Relaxed structures: Pm-3m Ti3InN(100) on Fm-3m Al(100)

4 cells of Ti3InN(100) on 9 of Al(100), with [001] along [011]; the film is strained by +1.0% and +1.0% in the plane and −1.0% along its normal. The learned potential PET-MAD placed the film on the substrate, for up to three pairs of terminations. DFT then relaxed up to 6 Å on each side of the interface, with the rest of the substrate held and the rest of the film rigid, and the same atoms of each slab alone.

The interface (54 Al, 12 In, 12 N and 36 Ti atoms), relaxed in r2SCAN+rVV10:
114
Lattice="8.4381 0 0 0 8.4381 0 0 0 36" pbc="T T F"
Al 1.404 1.403 6.529
Al 4.217 1.403 6.529
Al 7.029 1.403 6.529
Al 1.404 4.216 6.529
Al 4.217 4.216 6.529
Al 7.029 4.216 6.529
Al 1.404 7.028 6.529
Al 4.217 7.028 6.529
Al 7.029 7.028 6.529
Al 2.81 2.811 8.559
Al 5.623 2.811 8.559
Al 8.435 2.811 8.559
Al 2.81 5.624 8.559
Al 5.623 5.624 8.559
Al 8.435 5.624 8.559
Al 2.81 8.436 8.559
Al 5.623 8.436 8.559
Al 8.435 8.436 8.559
Al 1.406 1.406 10.572
Al 4.219 1.406 10.572
Al 7.031 1.406 10.572
Al 1.406 4.219 10.572
Al 4.219 4.219 10.572
Al 7.031 4.219 10.572
Al 1.406 7.032 10.572
Al 4.219 7.032 10.572
Al 7.031 7.032 10.572
Al 2.813 0 12.591
Al 5.627 -0.001 12.568
Al 2.813 2.811 12.589
Al 5.627 2.81 12.567
Al 8.437 2.81 12.567
Al -0.001 5.625 12.584
Al 2.813 5.625 12.571
Al 5.627 5.625 12.584
Al 8.437 8.437 12.568
Al 7.033 1.406 14.442
Al 1.373 4.195 14.505
Al 4.254 4.195 14.505
Al 1.375 7.05 14.51
Al 4.252 7.05 14.51
Al 1.45 1.404 14.588
Al 4.177 1.404 14.588
Al 7.033 4.27 14.557
Al 7.033 6.982 14.558
Al 2.814 5.611 16.181
Al 5.668 2.824 16.411
Al 8.399 2.824 16.412
Al 5.668 8.434 16.411
Al 8.399 8.434 16.411
Al 2.815 2.976 16.748
Al 2.815 8.237 16.757
Al 0.13 5.631 16.882
Al 5.499 5.631 16.882
Ti 7.036 1.418 18.614
Ti 2.816 5.646 18.803
Ti 0.794 3.463 18.879
Ti 4.839 3.462 18.879
N 0.696 5.624 18.896
N 4.936 5.623 18.895
Ti 0.757 7.784 18.887
Ti 4.877 7.783 18.887
Ti 2.817 1.386 18.956
N 0.717 1.405 19.115
N 4.918 1.405 19.115
Ti 7.035 5.605 19.124
In 2.817 3.504 21.042
In 7.037 3.486 20.999
In 2.817 7.732 21.043
In 7.037 7.746 21
Ti 0.672 1.4 21.124
Ti 4.964 1.401 21.123
Ti 0.798 5.617 21.053
Ti 4.837 5.617 21.054
Ti 2.818 1.395 23.142
Ti 7.037 1.399 23.137
Ti 0.71 3.514 23.122
Ti 4.926 3.514 23.122
N 0.703 5.616 23.131
Ti 2.817 5.618 23.127
N 4.931 5.615 23.131
Ti 7.036 5.613 23.066
Ti 0.704 7.717 23.121
Ti 4.931 7.716 23.12
N 0.709 1.397 23.163
N 4.927 1.396 23.163
Ti 0.709 1.395 25.189
Ti 4.928 1.395 25.189
In 2.817 3.505 25.201
In 7.036 3.505 25.201
Ti 0.709 5.614 25.189
Ti 4.928 5.614 25.189
In 2.817 7.724 25.201
In 7.036 7.724 25.201
N 0.703 1.392 27.207
N 4.922 1.392 27.207
N 0.703 5.611 27.207
N 4.922 5.611 27.207
Ti 2.813 1.391 27.321
Ti 7.032 1.391 27.321
Ti 0.708 3.502 27.318
Ti 4.927 3.502 27.318
Ti 2.813 5.61 27.321
Ti 7.032 5.61 27.321
Ti 0.708 7.721 27.318
Ti 4.927 7.721 27.318
Ti 0.707 1.391 29.236
Ti 4.926 1.391 29.236
Ti 0.707 5.61 29.236
Ti 4.926 5.61 29.236
In 2.816 3.499 29.399
In 7.035 3.499 29.399
In 2.816 7.718 29.399
In 7.035 7.718 29.399

The strained slab of Pm-3m Ti3InN(100) alone (12 In, 12 N and 36 Ti atoms), relaxed in r2SCAN+rVV10:
60
Lattice="8.4381 0 0 0 8.4381 0 0 0 24" pbc="T T F"
N 0.713 1.393 6.766
N 4.932 1.393 6.765
N 0.713 5.612 6.766
N 4.932 5.612 6.765
Ti 2.824 1.393 7.027
Ti 7.041 1.393 7.027
Ti 0.713 3.503 7.026
Ti 4.932 3.503 7.027
Ti 2.824 5.612 7.026
Ti 7.041 5.612 7.027
Ti 0.713 7.722 7.026
Ti 4.932 7.722 7.027
Ti 0.713 1.394 8.957
Ti 4.932 1.394 8.957
In 2.823 3.503 8.961
In 7.042 3.503 8.961
Ti 0.713 5.612 8.957
Ti 4.932 5.613 8.957
In 2.823 7.722 8.961
In 7.042 7.722 8.961
N 0.713 1.394 10.994
Ti 2.823 1.394 11.013
N 4.932 1.394 10.994
Ti 7.042 1.394 11.013
Ti 0.713 3.504 11.013
Ti 4.932 3.504 11.013
N 0.713 5.613 10.994
Ti 2.823 5.612 11.013
N 4.932 5.613 10.994
Ti 7.042 5.612 11.013
Ti 0.713 7.723 11.013
Ti 4.932 7.723 11.013
Ti 0.714 1.393 13.05
Ti 4.933 1.393 13.05
Ti 0.714 5.612 13.05
Ti 4.933 5.612 13.05
In 2.822 3.503 13.063
In 7.041 3.503 13.063
In 2.822 7.722 13.063
In 7.041 7.722 13.063
N 0.708 1.39 15.069
N 4.927 1.39 15.069
N 0.708 5.609 15.069
N 4.927 5.609 15.069
Ti 2.818 1.389 15.182
Ti 7.037 1.389 15.182
Ti 0.713 3.501 15.179
Ti 4.932 3.501 15.179
Ti 2.818 5.608 15.182
Ti 7.037 5.608 15.182
Ti 0.713 7.72 15.179
Ti 4.932 7.72 15.179
Ti 0.712 1.39 17.097
Ti 4.931 1.39 17.097
Ti 0.712 5.609 17.097
Ti 4.931 5.609 17.097
In 2.821 3.497 17.26
In 7.04 3.497 17.26
In 2.821 7.716 17.26
In 7.04 7.716 17.26

The interface (54 Al, 12 In, 12 N and 36 Ti atoms), relaxed in r2SCAN+rVV10:
114
Lattice="8.4381 0 0 0 8.4381 0 0 0 36" pbc="T T F"
Al 1.404 1.403 6.573
Al 4.217 1.403 6.573
Al 7.029 1.403 6.573
Al 1.404 4.216 6.573
Al 4.217 4.216 6.573
Al 7.029 4.216 6.573
Al 1.404 7.028 6.573
Al 4.217 7.028 6.573
Al 7.029 7.028 6.573
Al 2.81 2.811 8.602
Al 5.623 2.811 8.602
Al 8.435 2.811 8.602
Al 2.81 5.624 8.602
Al 5.623 5.624 8.602
Al 8.435 5.624 8.602
Al 2.81 8.436 8.602
Al 5.623 8.436 8.602
Al 8.435 8.436 8.602
Al 1.406 1.406 10.616
Al 4.219 1.406 10.616
Al 7.031 1.406 10.616
Al 1.406 4.219 10.616
Al 4.219 4.219 10.616
Al 7.031 4.219 10.616
Al 1.406 7.032 10.616
Al 4.219 7.032 10.616
Al 7.031 7.032 10.616
Al 0.005 0.001 12.605
Al 2.815 0.001 12.621
Al 5.628 0.001 12.613
Al 0.005 2.813 12.618
Al 2.816 2.814 12.632
Al 5.627 2.815 12.626
Al 0.006 5.626 12.616
Al 2.817 5.625 12.63
Al 5.627 5.624 12.625
Al 7.047 1.403 14.539
Al 4.234 4.223 14.546
Al 7.046 7.038 14.533
Al 1.407 1.398 14.559
Al 4.225 1.381 14.591
Al 1.389 4.221 14.593
Al 7.069 4.22 14.588
Al 1.408 7.043 14.554
Al 4.225 7.061 14.59
Al 2.819 2.802 16.415
Al 5.671 2.796 16.423
Al 2.818 5.649 16.418
Al 5.673 5.655 16.423
Al 8.422 8.434 16.476
Al 2.75 0.006 16.624
Al 5.709 0.004 16.567
Al 0.022 2.741 16.6
Al 0.02 5.702 16.585
In 4.331 4.247 18.763
Ti 2.113 2.03 18.93
Ti 6.564 2.006 18.895
Ti 2.108 6.467 18.922
Ti 6.57 6.493 18.883
In 4.325 0.029 18.994
In 0.116 4.246 18.992
In 0.133 0.033 19.178
N 2.236 2.146 21.006
N 6.442 2.145 20.988
Ti 4.341 2.173 20.968
Ti 2.261 4.249 20.971
Ti 6.413 4.25 20.96
Ti 4.341 6.325 20.966
N 2.236 6.351 21.002
N 6.443 6.354 20.982
Ti 2.264 0.029 21.098
Ti 6.416 0.029 21.083
Ti 0.117 2.174 21.092
Ti 0.116 6.324 21.089
In 0.119 0.031 23.098
In 4.343 0.031 23.097
Ti 2.267 2.177 23.093
Ti 6.414 2.177 23.087
In 0.119 4.251 23.097
In 4.342 4.251 23.082
Ti 2.267 6.323 23.092
Ti 6.414 6.323 23.086
N 2.231 2.144 25.139
N 6.45 2.144 25.139
N 2.231 6.363 25.139
N 6.45 6.363 25.139
Ti 2.232 0.034 25.16
Ti 6.452 0.034 25.16
Ti 0.119 2.14 25.16
Ti 4.338 2.14 25.16
Ti 2.232 4.253 25.16
Ti 6.452 4.253 25.16
Ti 0.119 6.359 25.16
Ti 4.338 6.359 25.16
In 0.122 0.034 27.205
In 4.341 0.034 27.205
Ti 2.23 2.144 27.215
Ti 6.449 2.144 27.215
In 0.122 4.253 27.205
In 4.341 4.253 27.205
Ti 2.23 6.364 27.215
Ti 6.449 6.364 27.215
Ti 2.231 0.029 29.167
Ti 6.449 0.029 29.167
Ti 0.12 2.141 29.167
Ti 4.34 2.141 29.167
Ti 2.231 4.248 29.167
Ti 6.449 4.248 29.167
Ti 0.12 6.36 29.167
Ti 4.34 6.36 29.167
N 2.234 2.139 29.414
N 6.453 2.139 29.414
N 2.234 6.358 29.414
N 6.453 6.358 29.414

The strained slab of Pm-3m Ti3InN(100) alone (12 In, 12 N and 36 Ti atoms), relaxed in r2SCAN+rVV10:
60
Lattice="8.4381 0 0 0 8.4381 0 0 0 24" pbc="T T F"
In 0.15 0.034 6.743
In 4.369 0.034 6.743
In 0.15 4.253 6.743
In 4.369 4.253 6.743
Ti 2.26 2.143 6.87
Ti 6.479 2.143 6.87
Ti 2.26 6.362 6.87
Ti 6.479 6.362 6.87
Ti 2.26 0.034 8.905
Ti 6.479 0.034 8.905
Ti 0.15 2.143 8.905
N 2.26 2.143 8.874
Ti 4.369 2.143 8.905
N 6.479 2.143 8.874
Ti 2.26 4.253 8.905
Ti 6.479 4.253 8.905
Ti 0.15 6.362 8.905
N 2.26 6.362 8.874
Ti 4.369 6.362 8.905
N 6.479 6.362 8.874
In 0.15 0.034 10.948
In 4.369 0.034 10.948
Ti 2.259 2.143 10.936
Ti 6.478 2.143 10.936
In 0.15 4.253 10.949
In 4.369 4.253 10.949
Ti 2.259 6.362 10.936
Ti 6.478 6.362 10.936
Ti 2.261 0.036 13.008
Ti 6.48 0.036 13.008
Ti 0.147 2.142 13.008
N 2.259 2.146 12.987
Ti 4.366 2.142 13.008
N 6.478 2.146 12.987
Ti 2.261 4.255 13.008
Ti 6.48 4.255 13.008
Ti 0.147 6.361 13.008
N 2.259 6.365 12.987
Ti 4.366 6.361 13.008
N 6.478 6.365 12.987
In 0.15 0.036 15.053
In 4.369 0.036 15.053
Ti 2.259 2.147 15.063
Ti 6.478 2.147 15.063
In 0.15 4.255 15.053
In 4.369 4.255 15.053
Ti 2.259 6.366 15.063
Ti 6.478 6.366 15.063
Ti 2.259 0.032 17.015
Ti 6.478 0.032 17.015
Ti 0.149 2.143 17.015
Ti 4.368 2.143 17.015
Ti 2.259 4.251 17.015
Ti 6.478 4.251 17.015
Ti 0.149 6.362 17.015
Ti 4.368 6.362 17.015
N 2.263 2.142 17.262
N 6.482 2.142 17.262
N 2.263 6.361 17.262
N 6.482 6.361 17.262
